Relaxed structures: Zn0.625Cd0.375Se/MgS0.75Te0.25 on Zn0.625Cd0.375Se(001)

Each layer is strained to the substrate's lattice, and an alloy is one quasirandom cell.

Bulk MgS0.75Te0.25, strained in its (001) plane (16 Mg, 12 S and 4 Te atoms), relaxed in r2SCAN+rVV10:
32
Lattice="8.235 0 0 0 8.235 0 0 0 11.7047" pbc="T T T"
Mg 0.174 4.114 0.583
Mg 3.941 4.115 0.626
Mg 0.016 0.028 0.739
Mg 4.064 8.233 0.761
S 2.022 0.028 2.14
S 6.186 0.045 2.129
S 2.035 4.088 2.138
Te 6.197 4.074 2.149
Mg 1.892 6.176 3.421
Mg 2.059 2.057 3.544
Mg 6.346 6.354 3.635
Mg 6.178 1.888 3.808
S 0.097 2.035 5.054
S 4.029 2.029 5.061
S 0.084 6.196 5.063
Te 4.043 6.199 5.073
Mg 0.227 0.001 6.447
Mg 0.172 4.115 6.437
Mg 3.946 3.943 6.6
Mg 3.946 0.171 6.654
S 2.025 0.02 8.113
Te 6.249 0.019 8.085
S 2.016 4.092 8.098
Te 6.217 4.095 8.092
Mg 2.028 2.044 9.51
Mg 2.059 6.187 9.487
Mg 6.176 6.176 9.837
Mg 6.177 2.057 9.883
S 0.098 2.028 11.027
S 4.004 2.022 11.027
S 0.1 6.22 11.027
S 4.018 6.206 11.026

A superlattice of the two layers (7 Cd, 24 Mg, 18 S, 24 Se, 6 Te and 17 Zn atoms), relaxed in r2SCAN:
96
Lattice="8.235 0 0 0 8.235 0 0 0 35.0154" pbc="T T T"
Zn 0.018 0.02 0.628
Zn 8.214 4.101 0.598
Zn 4.091 0.143 0.761
Cd 4.14 3.965 0.753
Se 2.017 0.036 2.077
Se 6.208 0.04 2.07
Se 1.901 4.098 2.144
Se 6.335 4.1 2.196
Zn 2.021 6.206 3.44
Zn 1.981 2.04 3.5
Zn 6.257 2.026 3.546
Zn 6.217 6.225 3.481
Se 4.095 2.066 4.776
Se 4.096 6.18 4.761
Se 0.027 6.295 4.903
Se 0.028 1.952 4.979
Cd 4.031 0.002 6.427
Cd 0.057 4.147 6.446
Cd 4.037 4.126 6.424
Zn 0.039 8.215 6.445
Se 6.269 8.231 7.824
Se 6.16 4.122 7.963
Se 1.926 8.232 8.056
Se 2.054 4.122 8.19
Zn 2.015 2.023 9.518
Cd 6.23 2.014 9.512
Zn 2.017 6.214 9.52
Cd 6.229 6.223 9.519
Se 4.018 1.934 10.944
Se 4.017 6.298 10.94
Se 0.108 2.066 11.095
Se 0.11 6.174 11.094
Cd 4.089 4.12 12.42
Zn 4.092 8.227 12.441
Zn 0.034 0.001 12.462
Zn 0.052 4.122 12.496
Se 6.173 8.228 13.808
Se 6.272 4.129 13.916
Se 2.074 8.233 13.853
Se 1.985 4.129 14.005
Zn 6.189 2.033 15.235
Zn 2.081 2.004 15.271
Zn 2.056 6.242 15.298
Zn 6.203 6.207 15.273
Se 0.012 1.992 16.606
Se 4.135 2.01 16.639
Se 4.128 6.232 16.656
Se 0.011 6.253 16.683
Mg 0.148 4.086 18.031
Mg 3.982 4.116 18.083
Mg 4.15 0.009 18.283
Mg 8.213 0.053 18.258
S 2.041 0.042 19.6
S 2.039 4.076 19.575
S 6.206 0.053 19.705
Te 6.209 4.072 19.668
Mg 1.901 6.171 20.88
Mg 2.054 2.058 21.048
Mg 6.356 6.337 21.167
Mg 6.183 1.908 21.344
S 0.105 2.034 22.581
S 4.02 2.037 22.573
S 0.111 6.198 22.571
Te 4.03 6.189 22.571
Mg 0.175 4.116 23.957
Mg 0.205 8.233 23.985
Mg 3.937 0.167 24.144
Mg 3.942 3.942 24.117
S 2.025 0.021 25.624
Te 6.221 0.013 25.622
S 2.018 4.09 25.618
Te 6.211 4.105 25.618
Mg 2.033 2.039 27.026
Mg 2.06 6.191 26.993
Mg 6.166 2.064 27.413
Mg 6.166 6.171 27.394
S 0.104 2.032 28.541
S 3.989 2.02 28.572
S 0.113 6.201 28.55
S 3.994 6.205 28.571
Mg 0.201 4.099 29.831
Mg 0.053 0.022 29.943
Mg 3.892 4.113 29.879
Mg 4.047 8.228 30.025
S 6.214 0.034 31.3
S 2.001 0.02 31.422
Te 6.187 4.071 31.353
S 2.019 4.072 31.451
Mg 1.864 6.173 32.733
Mg 6.384 6.358 32.81
Mg 2.02 2.025 32.881
Mg 6.189 1.86 32.97
S 4.089 1.92 34.253
S 0.005 2.037 34.345
Te 4.105 6.277 34.265
S 0.021 6.2 34.368
